Relaxed crystal structures

LiMgAlSe3 (P21), relaxed in r2SCAN:
{"group": "P2_1", "cell": {"a": 8.337, "b": 6.648, "c": 10.677, "beta": 100.06}, "sites": [["Mg", "2a", 0.0278, 0, 0.1123], ["Mg", "2a", 0.5229, 0.0008, 0.1185], ["Al", "2a", 0.3667, -0.0035, 0.4544], ["Li", "2a", 0.8613, -0.0027, 0.445], ["Al", "2a", 0.2038, 0.0023, 0.7777], ["Li", "2a", 0.6949, -0.0028, 0.7706], ["Se", "2a", 0.0149, 0.3865, 0.1221], ["Se", "2a", 0.5374, 0.3875, 0.115], ["Se", "2a", 0.3746, 0.3587, 0.4541], ["Se", "2a", 0.849, 0.3863, 0.4389], ["Se", "2a", 0.1994, 0.3613, 0.7814], ["Se", "2a", 0.6993, 0.3808, 0.7605]]}
